Relaxed surfaces of PdBe (Pm-3m)

Miller indices refer to the conventional cell with roughly a = 2.8 Å. A slab's termination, or an adsorbate's site, needn't be the most stable one. Unless it was free, the lattice is the bulk crystal's, which may come from another functional.

A (110) slab (4 Be and 4 Pd atoms), relaxed in RPBE:
8
Lattice="2.8495 0 0 0 4.0298 0 0 0 20.3247" pbc="T T F"
Pd 0 2.015 7.149
Be 1.425 0 7.22
Be 1.425 2.015 9.06
Pd 0 0 9.192
Pd 0 2.015 11.133
Be 1.425 0 11.264
Be 1.425 2.015 13.105
Pd 0 0 13.176

A (110) slab with C added as an adsorbate (16 Be, 1 C and 16 Pd atoms), relaxed in RPBE with the first 16 atoms held:
33
Lattice="5.699 4.0298 0 -5.699 4.0298 0 0 0 20.3247" pbc="T T F"
Pd -2.85 2.015 5.899
Pd 0 2.015 5.899
Pd 2.85 2.015 5.899
Pd 0 6.045 5.899
Be -4.274 4.03 5.97
Be -1.425 4.03 5.97
Be 1.425 4.03 5.97
Be 4.274 4.03 5.97
Be -1.425 2.015 7.81
Be 1.425 2.015 7.81
Be -1.425 6.045 7.81
Be 1.425 6.045 7.81
Pd 0 0 7.942
Pd -2.85 4.03 7.942
Pd 0 4.03 7.942
Pd 2.85 4.03 7.942
Pd -2.846 2.015 9.892
Pd 0 2.015 9.889
Pd 2.846 2.015 9.892
Pd 0 6.045 9.896
Be -4.277 4.037 9.992
Be -1.422 4.023 9.992
Be 1.422 4.023 9.992
Be 4.277 4.037 9.992
Be -1.418 6.045 11.828
Be 1.419 6.045 11.828
Pd -2.849 4.03 11.885
Pd 2.85 4.03 11.885
Pd 0 4.061 11.916
Pd 0 8.028 11.916
Be -1.618 2.015 12.059
Be 1.618 2.015 12.059
C 0 2.015 12.541

A (110) slab with CH3 added as an adsorbate (16 Be, 1 C, 3 H and 16 Pd atoms), relaxed in RPBE with the first 16 atoms held:
36
Lattice="5.699 4.0298 0 -5.699 4.0298 0 0 0 20.3247" pbc="T T F"
Pd -2.85 2.015 5.899
Pd 0 2.015 5.899
Pd 2.85 2.015 5.899
Pd 0 6.045 5.899
Be -4.274 4.03 5.97
Be -1.425 4.03 5.97
Be 1.425 4.03 5.97
Be 4.274 4.03 5.97
Be -1.425 2.015 7.81
Be 1.425 2.015 7.81
Be -1.425 6.045 7.81
Be 1.425 6.045 7.81
Pd 0 0 7.942
Pd -2.85 4.03 7.942
Pd 0 4.03 7.942
Pd 2.85 4.03 7.942
Pd -2.871 2.041 9.915
Pd -0.003 2.019 9.867
Pd 2.849 2.02 9.867
Pd 0.018 6.07 9.915
Be -4.275 4.046 9.982
Be 1.423 4.049 9.998
Be -1.443 4.052 10.023
Be 4.29 4.052 10.023
Be -1.422 2.056 11.796
Be 1.423 2.101 11.8
Be -1.432 6.086 11.795
Pd 0.018 0.104 11.947
Pd -0.005 4.048 11.899
Pd 2.851 4.048 11.899
Pd -2.869 4.133 11.947
Be 1.421 6.153 12.09
C -4.284 3.052 13.75
H 1.415 6.007 14.039
H -3.396 3.488 14.236
H 0.525 7.517 14.235

A (110) slab with CH3 added as an adsorbate (16 Be, 1 C, 3 H and 16 Pd atoms), relaxed in RPBE with the first 16 atoms held:
36
Lattice="5.699 4.0298 0 -5.699 4.0298 0 0 0 20.3247" pbc="T T F"
Pd -2.85 2.015 5.899
Pd 0 2.015 5.899
Pd 2.85 2.015 5.899
Pd 0 6.045 5.899
Be -4.274 4.03 5.97
Be -1.425 4.03 5.97
Be 1.425 4.03 5.97
Be 4.274 4.03 5.97
Be -1.425 2.015 7.81
Be 1.425 2.015 7.81
Be -1.425 6.045 7.81
Be 1.425 6.045 7.81
Pd 0 0 7.942
Pd -2.85 4.03 7.942
Pd 0 4.03 7.942
Pd 2.85 4.03 7.942
Pd -2.849 2.048 9.878
Pd 0.001 2.015 9.898
Pd -2.849 6.011 9.878
Pd 0.001 6.045 9.898
Be -4.274 4.03 10.023
Be -1.421 4.03 10.026
Be 1.435 4.03 10.011
Be 4.266 4.03 10.011
Be -1.46 2.027 11.835
Be 1.464 2.001 11.836
Be -1.46 6.033 11.835
Be 1.464 6.059 11.836
Pd 0.016 4.03 11.927
Pd 2.853 4.03 11.895
Pd 5.69 4.03 11.926
Pd -2.844 4.03 12.068
C -2.819 4.03 14.24
H -2.303 3.131 14.589
H -3.856 4.03 14.593
H -2.303 4.929 14.589
